Relaxed structures from a DFT study of an adlayer of TiCp on Si-terminated C54-TiSi2(111)

They can include metastable forms and reference structures, such as a clean host or a free molecule. Learned potentials proposed many of the starting structures, and made any amorphous part.

A slab (C5H5Si64Ti33), relaxed in rev-vdW-DF2 with the first 40 atoms held:
107
Lattice="13.9682 0 0 -5.9337 13.0041 0 0 0 25" pbc="T T F"
Si 10.981 0.555 6
Si 1.509 2.181 6
Si 6.006 3.806 6
Si 10.502 5.432 6
Si 1.03 7.057 6
Si 5.526 8.683 6
Si -3.946 10.308 6
Si 0.551 11.934 6
Si 8.08 1.548 6.934
Si -1.392 3.174 6.934
Si 3.104 4.799 6.934
Si 7.601 6.425 6.934
Si -1.871 8.05 6.934
Si 2.625 9.676 6.934
Si 7.122 11.301 6.934
Si -2.35 12.927 6.934
Ti 13.449 0.798 7.256
Ti 3.977 2.423 7.256
Ti 8.473 4.049 7.256
Ti -0.999 5.674 7.256
Ti 3.498 7.3 7.256
Ti 7.994 8.925 7.256
Ti -1.478 10.551 7.256
Ti 3.019 12.176 7.256
Ti 6.051 0.165 8.19
Ti 10.548 1.791 8.19
Ti 1.076 3.416 8.19
Ti 5.572 5.042 8.19
Ti 10.068 6.667 8.19
Ti 0.597 8.293 8.19
Ti 5.093 9.918 8.19
Ti -4.379 11.544 8.19
Si 1.948 1.04 8.512
Si 6.445 2.666 8.512
Si 10.941 4.291 8.512
Si 1.469 5.917 8.512
Si 5.965 7.542 8.512
Si -3.506 9.168 8.512
Si 0.99 10.793 8.512
Si 5.486 12.419 8.512
Si -1.42 6.94 9.445
Si 8.508 0.455 9.455
Si 12.999 2.083 9.454
Si 3.532 3.705 9.458
Si 8.007 5.324 9.454
Si 3.046 8.583 9.463
Si 7.541 10.206 9.457
Si -1.914 11.833 9.462
Si 4.333 1.296 9.737
Si 8.832 2.921 9.737
Si -0.625 4.534 9.743
Si 3.855 6.17 9.735
Si 8.329 7.79 9.739
Si -1.131 9.411 9.749
Si 3.377 11.05 9.737
Si 7.869 12.674 9.732
Si 10.917 0.674 10.544
Si 1.442 2.284 10.546
Si 5.931 3.924 10.548
Si 10.411 5.52 10.524
Si 0.944 7.151 10.517
Si 5.45 8.789 10.546
Si -4.027 10.419 10.532
Si 0.487 12.042 10.543
Ti -3.17 8.006 10.962
Ti 6.819 1.534 11.131
Ti 1.847 4.777 11.14
Ti 6.356 6.415 11.148
Ti 5.848 11.284 11.129
Ti 11.32 3.166 11.16
Ti 1.336 9.641 11.156
Ti -3.609 12.896 11.168
Ti 13.358 0.945 11.896
Ti 3.898 2.562 11.902
Ti 8.391 4.196 11.904
Ti -1.071 5.83 11.883
Ti 3.426 7.442 11.891
Ti 7.933 9.068 11.911
Ti -1.562 10.683 11.91
Ti 2.935 12.316 11.901
Si 4.701 0.223 12.271
Si 9.185 1.853 12.265
Si -0.287 3.485 12.28
Si 4.227 5.105 12.263
Si 3.734 9.978 12.263
Si 8.204 11.61 12.28
Si 8.745 6.756 12.368
Si -0.863 8.358 12.435
Si 11.062 0.459 12.904
Si 1.596 2.113 12.909
Si 6.106 3.712 12.91
Si 10.612 5.373 12.902
Si 1.119 7.001 12.857
Si 5.631 8.603 12.91
Si -3.878 10.268 12.914
Si 0.638 11.828 12.905
Ti -3.108 7.946 13.749
C -1.852 7.911 15.743
H -0.765 7.902 15.72
H -2.369 5.734 15.774
H 9.033 6.593 15.802
C -2.698 6.77 15.757
C 9.919 7.222 15.787
C 9.935 8.642 15.812
C -2.677 9.068 15.787
H 9.06 9.287 15.844
H -2.328 10.097 15.796

A slab (C5H5Si64Ti33), relaxed in rev-vdW-DF2 with the first 40 atoms held:
107
Lattice="13.9682 0 0 -5.9337 13.0041 0 0 0 25" pbc="T T F"
Si 10.981 0.555 6
Si 1.509 2.181 6
Si 6.006 3.806 6
Si 10.502 5.432 6
Si 1.03 7.057 6
Si 5.526 8.683 6
Si -3.946 10.308 6
Si 0.551 11.934 6
Si 8.08 1.548 6.934
Si -1.392 3.174 6.934
Si 3.104 4.799 6.934
Si 7.601 6.425 6.934
Si -1.871 8.05 6.934
Si 2.625 9.676 6.934
Si 7.122 11.301 6.934
Si -2.35 12.927 6.934
Ti 13.449 0.798 7.256
Ti 3.977 2.423 7.256
Ti 8.473 4.049 7.256
Ti -0.999 5.674 7.256
Ti 3.498 7.3 7.256
Ti 7.994 8.925 7.256
Ti -1.478 10.551 7.256
Ti 3.019 12.176 7.256
Ti 6.051 0.165 8.19
Ti 10.548 1.791 8.19
Ti 1.076 3.416 8.19
Ti 5.572 5.042 8.19
Ti 10.068 6.667 8.19
Ti 0.597 8.293 8.19
Ti 5.093 9.918 8.19
Ti -4.379 11.544 8.19
Si 1.948 1.04 8.512
Si 6.445 2.666 8.512
Si 10.941 4.291 8.512
Si 1.469 5.917 8.512
Si 5.965 7.542 8.512
Si -3.506 9.168 8.512
Si 0.99 10.793 8.512
Si 5.486 12.419 8.512
Si -1.42 6.94 9.445
Si 8.508 0.455 9.455
Si 12.998 2.083 9.454
Si 3.532 3.705 9.458
Si 8.008 5.324 9.454
Si 3.046 8.583 9.463
Si 7.541 10.206 9.457
Si -1.914 11.833 9.462
Si 4.333 1.296 9.737
Si 8.832 2.921 9.737
Si -0.625 4.534 9.743
Si 3.855 6.17 9.735
Si 8.329 7.79 9.739
Si -1.13 9.411 9.749
Si 3.377 11.05 9.737
Si 7.869 12.674 9.732
Si 10.918 0.674 10.544
Si 1.442 2.284 10.546
Si 5.931 3.924 10.548
Si 10.411 5.52 10.524
Si 0.944 7.151 10.516
Si 5.45 8.789 10.546
Si -4.026 10.419 10.532
Si 0.487 12.042 10.543
Ti -3.171 8.006 10.962
Ti 6.819 1.534 11.131
Ti 1.847 4.777 11.14
Ti 6.356 6.415 11.148
Ti 5.848 11.284 11.129
Ti 11.32 3.166 11.16
Ti 1.337 9.641 11.155
Ti -3.609 12.896 11.168
Ti 13.358 0.945 11.896
Ti 3.899 2.562 11.902
Ti 8.392 4.196 11.904
Ti -1.071 5.83 11.883
Ti 3.427 7.442 11.891
Ti 7.933 9.068 11.91
Ti -1.562 10.682 11.911
Ti 2.936 12.316 11.901
Si 4.701 0.222 12.271
Si 9.185 1.854 12.265
Si -0.287 3.485 12.281
Si 4.228 5.105 12.263
Si 3.734 9.978 12.262
Si 8.204 11.609 12.28
Si 8.744 6.757 12.37
Si -0.863 8.357 12.434
Si 11.062 0.46 12.905
Si 1.597 2.113 12.909
Si 6.106 3.712 12.91
Si 10.612 5.375 12.904
Si 1.12 7.002 12.856
Si 5.631 8.604 12.91
Si -3.878 10.268 12.914
Si 0.638 11.828 12.905
Ti -3.109 7.946 13.749
H -0.798 7.535 15.714
C -1.869 7.721 15.743
H 11.238 5.656 15.802
C -2.888 6.731 15.766
H 8.845 6.918 15.813
C 9.821 7.396 15.793
C -3.902 8.795 15.808
C -2.494 8.995 15.777
H -1.985 9.955 15.767
H 9.308 9.573 15.851

A slab (C5H5Si64Ti33), relaxed in rev-vdW-DF2 with the first 40 atoms held:
107
Lattice="13.9682 0 0 -5.9337 13.0041 0 0 0 25" pbc="T T F"
Si 10.981 0.555 6
Si 1.509 2.181 6
Si 6.006 3.806 6
Si 10.502 5.432 6
Si 1.03 7.057 6
Si 5.526 8.683 6
Si -3.946 10.308 6
Si 0.551 11.934 6
Si 8.08 1.548 6.934
Si -1.392 3.174 6.934
Si 3.104 4.799 6.934
Si 7.601 6.425 6.934
Si -1.871 8.05 6.934
Si 2.625 9.676 6.934
Si 7.122 11.301 6.934
Si -2.35 12.927 6.934
Ti 13.449 0.798 7.256
Ti 3.977 2.423 7.256
Ti 8.473 4.049 7.256
Ti -0.999 5.674 7.256
Ti 3.498 7.3 7.256
Ti 7.994 8.925 7.256
Ti -1.478 10.551 7.256
Ti 3.019 12.176 7.256
Ti 6.051 0.165 8.19
Ti 10.548 1.791 8.19
Ti 1.076 3.416 8.19
Ti 5.572 5.042 8.19
Ti 10.068 6.667 8.19
Ti 0.597 8.293 8.19
Ti 5.093 9.918 8.19
Ti -4.379 11.544 8.19
Si 1.948 1.04 8.512
Si 6.445 2.666 8.512
Si 10.941 4.291 8.512
Si 1.469 5.917 8.512
Si 5.965 7.542 8.512
Si -3.506 9.168 8.512
Si 0.99 10.793 8.512
Si 5.486 12.419 8.512
Si 8.531 0.438 9.445
Si 12.997 2.081 9.462
Si 3.524 3.704 9.457
Si 8.037 5.332 9.462
Si -1.442 6.957 9.455
Si 3.048 8.585 9.454
Si 7.549 10.208 9.458
Si -1.943 11.827 9.454
Si 4.312 1.288 9.738
Si 8.82 2.909 9.748
Si -0.64 4.548 9.737
Si 3.852 6.172 9.732
Si 8.351 7.798 9.738
Si -1.119 9.423 9.737
Si 3.393 11.037 9.744
Si 7.872 12.673 9.735
Si 10.895 0.649 10.517
Si 1.433 2.287 10.546
Si 5.924 3.917 10.534
Si 10.438 5.54 10.542
Si 0.967 7.176 10.544
Si 5.459 8.786 10.546
Si -4.02 10.426 10.547
Si 0.461 12.022 10.524
Ti 6.78 1.504 10.961
Ti 1.832 4.783 11.13
Ti -3.132 8.036 11.131
Ti 5.864 11.279 11.141
Ti -3.595 12.917 11.147
Ti 11.288 3.139 11.155
Ti 6.342 6.393 11.169
Ti 1.369 9.668 11.161
Ti 13.378 0.941 11.891
Ti 3.916 2.565 11.911
Ti 8.389 4.182 11.909
Ti -1.081 5.814 11.901
Ti 3.408 7.446 11.896
Ti 7.916 9.065 11.902
Ti -1.56 10.698 11.903
Ti 2.946 12.333 11.885
Si -0.283 3.477 12.263
Si 4.19 5.105 12.281
Si 8.718 6.725 12.271
Si -0.765 8.356 12.266
Si 3.73 9.986 12.281
Si 8.245 11.608 12.263
Si 4.727 0.254 12.368
Si 9.087 1.857 12.431
Si 11.07 0.504 12.857
Si 1.614 2.101 12.91
Si 6.075 3.761 12.917
Si 10.589 5.327 12.904
Si 1.112 6.962 12.904
Si 5.614 8.615 12.909
Si -3.845 10.215 12.91
Si 0.66 11.876 12.904
Ti 6.845 1.44 13.749
H 8.917 0.301 15.689
C 7.967 0.828 15.736
H 8.587 2.978 15.732
C 6.678 0.225 15.777
H 4.629 1.129 15.835
C 5.708 1.262 15.808
C 7.793 2.236 15.758
C 6.397 2.507 15.803
H 0.538 12.163 15.821
H 5.938 3.489 15.875

A slab (C5H5Si64Ti33), relaxed in rev-vdW-DF2 with the first 40 atoms held:
107
Lattice="13.9682 0 0 -5.9337 13.0041 0 0 0 25" pbc="T T F"
Si 10.981 0.555 6
Si 1.509 2.181 6
Si 6.006 3.806 6
Si 10.502 5.432 6
Si 1.03 7.057 6
Si 5.526 8.683 6
Si -3.946 10.308 6
Si 0.551 11.934 6
Si 8.08 1.548 6.934
Si -1.392 3.174 6.934
Si 3.104 4.799 6.934
Si 7.601 6.425 6.934
Si -1.871 8.05 6.934
Si 2.625 9.676 6.934
Si 7.122 11.301 6.934
Si -2.35 12.927 6.934
Ti 13.449 0.798 7.256
Ti 3.977 2.423 7.256
Ti 8.473 4.049 7.256
Ti -0.999 5.674 7.256
Ti 3.498 7.3 7.256
Ti 7.994 8.925 7.256
Ti -1.478 10.551 7.256
Ti 3.019 12.176 7.256
Ti 6.051 0.165 8.19
Ti 10.548 1.791 8.19
Ti 1.076 3.416 8.19
Ti 5.572 5.042 8.19
Ti 10.068 6.667 8.19
Ti 0.597 8.293 8.19
Ti 5.093 9.918 8.19
Ti -4.379 11.544 8.19
Si 1.948 1.04 8.512
Si 6.445 2.666 8.512
Si 10.941 4.291 8.512
Si 1.469 5.917 8.512
Si 5.965 7.542 8.512
Si -3.506 9.168 8.512
Si 0.99 10.793 8.512
Si 5.486 12.419 8.512
Si 3.076 8.566 9.445
Si 8.516 0.455 9.462
Si 13.005 2.081 9.455
Si 3.527 3.708 9.454
Si 8.028 5.331 9.458
Si -1.464 6.95 9.454
Si 7.543 10.209 9.463
Si -1.931 11.832 9.457
Si 4.331 1.296 9.732
Si 8.83 2.921 9.737
Si -0.64 4.546 9.737
Si 3.872 6.16 9.743
Si 8.351 7.796 9.735
Si -1.142 9.416 9.739
Si 3.366 11.037 9.749
Si 7.873 12.676 9.737
Si 10.917 0.664 10.543
Si 1.446 2.3 10.544
Si 5.938 3.909 10.546
Si 10.428 5.55 10.548
Si 0.94 7.145 10.524
Si 5.441 8.777 10.516
Si -4.022 10.415 10.546
Si 0.47 12.044 10.532
Ti 1.326 9.631 10.962
Ti 11.315 3.159 11.131
Ti 6.343 6.403 11.14
Ti -3.116 8.041 11.148
Ti -3.623 12.91 11.129
Ti 6.821 1.517 11.168
Ti 1.848 4.792 11.161
Ti 5.833 11.266 11.155
Ti 13.366 0.938 11.901
Ti 3.886 2.571 11.896
Ti 8.395 4.188 11.902
Ti -1.08 5.822 11.904
Ti 3.425 7.456 11.883
Ti 7.923 9.068 11.891
Ti -1.539 10.694 11.91
Ti 2.934 12.308 11.911
Si 4.666 0.231 12.281
Si 9.197 1.848 12.271
Si -0.287 3.479 12.265
Si 4.209 5.111 12.281
Si 8.724 6.731 12.263
Si 8.23 11.604 12.263
Si -0.728 8.383 12.37
Si 3.633 9.983 12.435
Si 11.068 0.45 12.904
Si 1.59 2.085 12.905
Si 6.093 3.739 12.909
Si 10.602 5.337 12.91
Si 1.14 7.001 12.904
Si 5.616 8.628 12.856
Si -3.84 10.229 12.91
Si 0.619 11.893 12.915
Ti 1.386 9.571 13.75
H 3.654 8.975 15.716
C 2.602 9.25 15.746
H 1.572 7.263 15.814
C 1.503 8.347 15.771
H -0.708 8.718 15.813
C 0.305 9.114 15.794
C 0.665 10.489 15.804
C 2.085 10.571 15.775
H 2.672 11.486 15.76
H -0.026 11.326 15.854

A slab (C5H5Si64Ti33), relaxed in rev-vdW-DF2 with the first 40 atoms held:
107
Lattice="13.9682 0 0 -5.9337 13.0041 0 0 0 25" pbc="T T F"
Si 10.981 0.555 6
Si 1.509 2.181 6
Si 6.006 3.806 6
Si 10.502 5.432 6
Si 1.03 7.057 6
Si 5.526 8.683 6
Si -3.946 10.308 6
Si 0.551 11.934 6
Si 8.08 1.548 6.934
Si -1.392 3.174 6.934
Si 3.104 4.799 6.934
Si 7.601 6.425 6.934
Si -1.871 8.05 6.934
Si 2.625 9.676 6.934
Si 7.122 11.301 6.934
Si -2.35 12.927 6.934
Ti 13.449 0.798 7.256
Ti 3.977 2.423 7.256
Ti 8.473 4.049 7.256
Ti -0.999 5.674 7.256
Ti 3.498 7.3 7.256
Ti 7.994 8.925 7.256
Ti -1.478 10.551 7.256
Ti 3.019 12.176 7.256
Ti 6.051 0.165 8.19
Ti 10.548 1.791 8.19
Ti 1.076 3.416 8.19
Ti 5.572 5.042 8.19
Ti 10.068 6.667 8.19
Ti 0.597 8.293 8.19
Ti 5.093 9.918 8.19
Ti -4.379 11.544 8.19
Si 1.948 1.04 8.512
Si 6.445 2.666 8.512
Si 10.941 4.291 8.512
Si 1.469 5.917 8.512
Si 5.965 7.542 8.512
Si -3.506 9.168 8.512
Si 0.99 10.793 8.512
Si 5.486 12.419 8.512
Si 3.556 3.689 9.445
Si 8.507 0.454 9.458
Si 12.983 2.073 9.454
Si 8.022 5.332 9.463
Si -1.451 6.955 9.457
Si 3.061 8.583 9.462
Si 7.55 10.208 9.455
Si -1.928 11.836 9.454
Si 4.351 1.283 9.744
Si 8.831 2.92 9.735
Si -0.664 4.539 9.738
Si 3.845 6.16 9.748
Si 8.353 7.799 9.737
Si -1.123 9.423 9.732
Si 3.376 11.049 9.738
Si 7.874 12.674 9.737
Si 10.907 0.673 10.547
Si 1.419 2.268 10.524
Si 5.921 3.9 10.517
Si 10.426 5.538 10.546
Si 0.948 7.168 10.533
Si 5.463 8.792 10.542
Si -4.008 10.427 10.544
Si 0.484 12.037 10.546
Ti 1.804 4.755 10.96
Ti 6.822 1.526 11.141
Ti 11.331 3.164 11.147
Ti -3.143 8.033 11.13
Ti 5.861 11.287 11.131
Ti 6.312 6.39 11.155
Ti 1.367 9.644 11.169
Ti -3.606 12.919 11.161
Ti 13.367 0.945 11.903
Ti 3.904 2.579 11.886
Ti 8.402 4.191 11.891
Ti -1.059 5.816 11.911
Ti 3.413 7.434 11.909
Ti 7.912 9.065 11.901
Ti -1.567 10.697 11.896
Ti 2.941 12.316 11.902
Si 4.689 0.233 12.281
Si 9.203 1.854 12.263
Si 8.71 6.728 12.263
Si -0.786 8.357 12.283
Si 3.742 9.977 12.272
Si 8.227 11.607 12.266
Si -0.248 3.505 12.367
Si 4.114 5.108 12.429
Si 11.082 0.461 12.91
Si 1.619 2.122 12.904
Si 6.095 3.754 12.858
Si 10.607 5.351 12.909
Si 1.1 7.012 12.917
Si 5.614 8.578 12.904
Si -3.864 10.213 12.905
Si 0.639 11.865 12.909
Ti 1.875 4.691 13.747
H 3.83 3.353 15.681
C 2.94 3.975 15.732
C 2.912 5.393 15.746
H 3.777 6.05 15.715
H 1.28 2.469 15.824
C 1.596 3.508 15.78
H -0.35 4.617 15.844
C 0.737 4.639 15.813
C 1.55 5.806 15.798
H 1.196 6.831 15.869

A slab (C10H10Si64Ti34), relaxed in rev-vdW-DF2 with the first 40 atoms held:
118
Lattice="13.9682 0 0 -5.9337 13.0041 0 0 0 25" pbc="T T F"
Si 10.981 0.555 6
Si 1.509 2.181 6
Si 6.006 3.806 6
Si 10.502 5.432 6
Si 1.03 7.057 6
Si 5.526 8.683 6
Si -3.946 10.308 6
Si 0.551 11.934 6
Si 8.08 1.548 6.934
Si -1.392 3.174 6.934
Si 3.104 4.799 6.934
Si 7.601 6.425 6.934
Si -1.871 8.05 6.934
Si 2.625 9.676 6.934
Si 7.122 11.301 6.934
Si -2.35 12.927 6.934
Ti 13.449 0.798 7.256
Ti 3.977 2.423 7.256
Ti 8.473 4.049 7.256
Ti -0.999 5.674 7.256
Ti 3.498 7.3 7.256
Ti 7.994 8.925 7.256
Ti -1.478 10.551 7.256
Ti 3.019 12.176 7.256
Ti 6.051 0.165 8.19
Ti 10.548 1.791 8.19
Ti 1.076 3.416 8.19
Ti 5.572 5.042 8.19
Ti 10.068 6.667 8.19
Ti 0.597 8.293 8.19
Ti 5.093 9.918 8.19
Ti -4.379 11.544 8.19
Si 1.948 1.04 8.512
Si 6.445 2.666 8.512
Si 10.941 4.291 8.512
Si 1.469 5.917 8.512
Si 5.965 7.542 8.512
Si -3.506 9.168 8.512
Si 0.99 10.793 8.512
Si 5.486 12.419 8.512
Si -0.94 2.063 9.444
Si 3.077 8.566 9.444
Si 8.495 0.45 9.46
Si 3.521 3.711 9.46
Si 8.021 5.329 9.46
Si -1.456 6.952 9.46
Si 7.539 10.213 9.46
Si -1.93 11.832 9.46
Si 4.327 1.296 9.729
Si 8.808 2.914 9.743
Si -0.65 4.534 9.748
Si 3.872 6.164 9.746
Si 8.344 7.798 9.729
Si -1.143 9.416 9.743
Si 3.368 11.036 9.748
Si 7.889 12.666 9.746
Si 10.889 0.642 10.525
Si 1.426 2.284 10.522
Si 10.415 5.551 10.536
Si 0.937 7.144 10.525
Si 5.443 8.786 10.521
Si 0.464 12.053 10.534
Si 5.927 3.904 10.551
Si -4.023 10.406 10.551
Ti 11.278 3.137 10.965
Ti 1.327 9.639 10.965
Ti 6.334 6.406 11.136
Ti -3.618 12.908 11.136
Ti 6.841 1.527 11.184
Ti 1.823 4.779 11.18
Ti -3.11 8.029 11.185
Ti 5.84 11.281 11.181
Ti 13.376 0.955 11.887
Ti 3.897 2.576 11.886
Ti 8.419 4.193 11.915
Ti -1.08 5.821 11.908
Ti 3.425 7.457 11.886
Ti 7.916 9.076 11.887
Ti -1.532 10.697 11.914
Ti 2.937 12.321 11.908
Si 4.677 0.239 12.279
Si 4.205 5.114 12.282
Si 8.697 6.739 12.28
Si 8.223 11.615 12.28
Si 9.227 1.883 12.383
Si -0.384 3.486 12.42
Si -0.725 8.387 12.384
Si 3.633 9.987 12.422
Si 11.09 0.495 12.906
Si 1.592 2.125 12.865
Si 6.11 3.761 12.918
Si 10.581 5.391 12.918
Si 1.139 7 12.904
Si 5.61 8.625 12.864
Si -3.841 10.262 12.919
Si 0.629 11.899 12.916
Ti 11.351 3.072 13.752
Ti 1.397 9.579 13.751
H 12.889 1.264 15.684
C 12.202 2.105 15.732
C -1.404 3.478 15.732
H -0.392 3.871 15.692
H 2.482 7.492 15.729
C 2.002 8.467 15.745
C 2.669 9.72 15.732
H 3.745 9.872 15.696
H 10.191 1.113 15.827
C 10.781 2.025 15.799
C 10.268 3.347 15.84
C 11.369 4.247 15.803
H -0.183 7.961 15.822
C 0.6 8.714 15.801
C 0.404 10.119 15.833
C 1.682 10.742 15.793
H 1.872 11.812 15.814
H 9.217 3.624 15.876
H 11.31 5.33 15.856
H -0.556 10.629 15.868

A slab (C10H10Si64Ti34), relaxed in rev-vdW-DF2 with the first 40 atoms held:
118
Lattice="13.9682 0 0 -5.9337 13.0041 0 0 0 25" pbc="T T F"
Si 10.981 0.555 6
Si 1.509 2.181 6
Si 6.006 3.806 6
Si 10.502 5.432 6
Si 1.03 7.057 6
Si 5.526 8.683 6
Si -3.946 10.308 6
Si 0.551 11.934 6
Si 8.08 1.548 6.934
Si -1.392 3.174 6.934
Si 3.104 4.799 6.934
Si 7.601 6.425 6.934
Si -1.871 8.05 6.934
Si 2.625 9.676 6.934
Si 7.122 11.301 6.934
Si -2.35 12.927 6.934
Ti 13.449 0.798 7.256
Ti 3.977 2.423 7.256
Ti 8.473 4.049 7.256
Ti -0.999 5.674 7.256
Ti 3.498 7.3 7.256
Ti 7.994 8.925 7.256
Ti -1.478 10.551 7.256
Ti 3.019 12.176 7.256
Ti 6.051 0.165 8.19
Ti 10.548 1.791 8.19
Ti 1.076 3.416 8.19
Ti 5.572 5.042 8.19
Ti 10.068 6.667 8.19
Ti 0.597 8.293 8.19
Ti 5.093 9.918 8.19
Ti -4.379 11.544 8.19
Si 1.948 1.04 8.512
Si 6.445 2.666 8.512
Si 10.941 4.291 8.512
Si 1.469 5.917 8.512
Si 5.965 7.542 8.512
Si -3.506 9.168 8.512
Si 0.99 10.793 8.512
Si 5.486 12.419 8.512
Si 8.517 0.439 9.444
Si 7.576 10.188 9.443
Si 13.006 2.082 9.47
Si 3.524 3.706 9.457
Si 8.032 5.334 9.46
Si -1.442 6.957 9.457
Si 3.03 8.58 9.456
Si -1.949 11.829 9.459
Si 4.311 1.291 9.74
Si 8.817 2.909 9.745
Si -0.642 4.55 9.739
Si 3.85 6.172 9.735
Si 8.368 7.786 9.744
Si -1.12 9.424 9.735
Si 3.367 11.03 9.75
Si 7.859 12.659 9.747
Si 10.878 0.643 10.508
Si 1.436 2.288 10.544
Si 5.924 3.924 10.532
Si 10.435 5.533 10.547
Si 0.961 7.188 10.548
Si 5.439 8.756 10.527
Si -4.039 10.41 10.525
Si 0.453 12.022 10.529
Ti 6.773 1.512 10.959
Ti 5.833 11.244 10.955
Ti 1.829 4.791 11.124
Ti -3.124 8.034 11.136
Ti 11.287 3.124 11.192
Ti 6.35 6.401 11.199
Ti 1.392 9.685 11.185
Ti -3.623 12.906 11.164
Ti 13.373 0.932 11.903
Ti 3.916 2.568 11.912
Ti 8.381 4.194 11.904
Ti -1.075 5.814 11.903
Ti 3.414 7.46 11.903
Ti 7.926 9.079 11.884
Ti -1.552 10.699 11.895
Ti 2.963 12.341 11.899
Si -0.282 3.475 12.273
Si 4.175 5.116 12.286
Si 8.715 6.739 12.293
Si -0.754 8.361 12.265
Si 4.727 0.256 12.355
Si 3.757 10.031 12.413
Si 8.14 11.611 12.415
Si 9.052 1.866 12.466
Si 11.048 0.545 12.87
Si 1.609 2.089 12.909
Si 6.067 3.775 12.911
Si 10.59 5.356 12.911
Si 1.125 6.97 12.912
Si 5.634 8.665 12.907
Si -3.847 10.252 12.869
Si 0.67 11.888 12.911
Ti 5.887 11.24 13.738
Ti 6.809 1.453 13.762
H 8.24 10.787 15.646
H 13.048 0.233 15.704
C 7.176 11.001 15.702
C 6.583 12.29 15.741
C 7.416 0.391 15.781
C 5.999 0.54 15.79
C 7.993 1.689 15.783
C 5.704 1.927 15.807
H 9.054 1.927 15.782
H 4.71 2.367 15.804
C 6.935 2.639 15.805
H 7.052 3.718 15.836
H 6.266 8.958 15.8
C 6.133 10.036 15.761
C 4.893 10.731 15.817
C 5.173 12.124 15.812
H 2.023 12.452 15.778
H -0.663 12.737 15.792
H 3.908 10.273 15.867
H 4.439 12.922 15.87

A slab (C10H10Si64Ti34), relaxed in rev-vdW-DF2 with the first 40 atoms held:
118
Lattice="13.9682 0 0 -5.9337 13.0041 0 0 0 25" pbc="T T F"
Si 10.981 0.555 6
Si 1.509 2.181 6
Si 6.006 3.806 6
Si 10.502 5.432 6
Si 1.03 7.057 6
Si 5.526 8.683 6
Si -3.946 10.308 6
Si 0.551 11.934 6
Si 8.08 1.548 6.934
Si -1.392 3.174 6.934
Si 3.104 4.799 6.934
Si 7.601 6.425 6.934
Si -1.871 8.05 6.934
Si 2.625 9.676 6.934
Si 7.122 11.301 6.934
Si -2.35 12.927 6.934
Ti 13.449 0.798 7.256
Ti 3.977 2.423 7.256
Ti 8.473 4.049 7.256
Ti -0.999 5.674 7.256
Ti 3.498 7.3 7.256
Ti 7.994 8.925 7.256
Ti -1.478 10.551 7.256
Ti 3.019 12.176 7.256
Ti 6.051 0.165 8.19
Ti 10.548 1.791 8.19
Ti 1.076 3.416 8.19
Ti 5.572 5.042 8.19
Ti 10.068 6.667 8.19
Ti 0.597 8.293 8.19
Ti 5.093 9.918 8.19
Ti -4.379 11.544 8.19
Si 1.948 1.04 8.512
Si 6.445 2.666 8.512
Si 10.941 4.291 8.512
Si 1.469 5.917 8.512
Si 5.965 7.542 8.512
Si -3.506 9.168 8.512
Si 0.99 10.793 8.512
Si 5.486 12.419 8.512
Si 8.052 5.315 9.444
Si -1.898 11.818 9.444
Si 8.497 0.46 9.461
Si 12.996 2.079 9.46
Si 3.52 3.701 9.46
Si -1.453 6.963 9.46
Si 3.046 8.581 9.46
Si 7.537 10.203 9.46
Si 4.326 1.283 9.749
Si 8.847 2.913 9.745
Si -0.649 4.548 9.729
Si 3.832 6.165 9.743
Si 8.343 7.786 9.749
Si -1.104 9.415 9.745
Si 3.368 11.049 9.728
Si 7.85 12.667 9.744
Si 1.423 2.3 10.534
Si 5.914 3.893 10.524
Si 10.418 5.536 10.521
Si 5.439 8.802 10.537
Si -4.038 10.396 10.525
Si 0.467 12.038 10.521
Si 10.903 0.654 10.551
Si 0.953 7.157 10.551
Ti 6.302 6.387 10.963
Ti -3.648 12.89 10.965
Ti 11.308 3.156 11.137
Ti 1.359 9.658 11.136
Ti 6.799 1.529 11.183
Ti 1.864 4.779 11.183
Ti -3.151 8.032 11.181
Ti 5.883 11.281 11.185
Ti 13.394 0.944 11.913
Ti 3.895 2.567 11.91
Ti 8.401 4.207 11.886
Ti -1.076 5.828 11.886
Ti 3.444 7.444 11.914
Ti 7.913 9.072 11.91
Ti -1.548 10.709 11.885
Ti 2.942 12.327 11.887
Si 9.182 1.862 12.283
Si -0.299 3.49 12.277
Si -0.768 8.366 12.281
Si 3.723 9.989 12.279
Si 4.589 0.233 12.425
Si 4.25 5.133 12.384
Si 8.606 6.736 12.418
Si 8.268 11.637 12.386
Si 11.086 0.51 12.918
Si 1.587 2.146 12.914
Si 6.114 3.747 12.905
Si 10.586 5.382 12.863
Si 1.135 7.011 12.918
Si 5.607 8.639 12.919
Si -3.835 10.252 12.904
Si 0.635 11.879 12.862
Ti 6.371 6.317 13.749
Ti -3.583 12.827 13.753
H 8.356 4.982 15.652
C 7.464 5.601 15.718
C 7.428 7.019 15.738
H 8.29 7.68 15.693
H -1.222 12.706 15.7
C -2.307 12.758 15.737
C 1.473 0.561 15.825
C 2.843 0.938 15.781
H 3.225 1.956 15.772
H 5.815 4.084 15.829
C 6.123 5.126 15.786
C 5.258 6.252 15.835
C 6.065 7.424 15.81
H -2.897 10.601 15.782
H 8.534 11.549 15.833
C -3.192 11.647 15.765
C -4.526 12.146 15.808
H 0.621 1.235 15.863
H 4.172 6.225 15.877
H 5.703 8.447 15.884
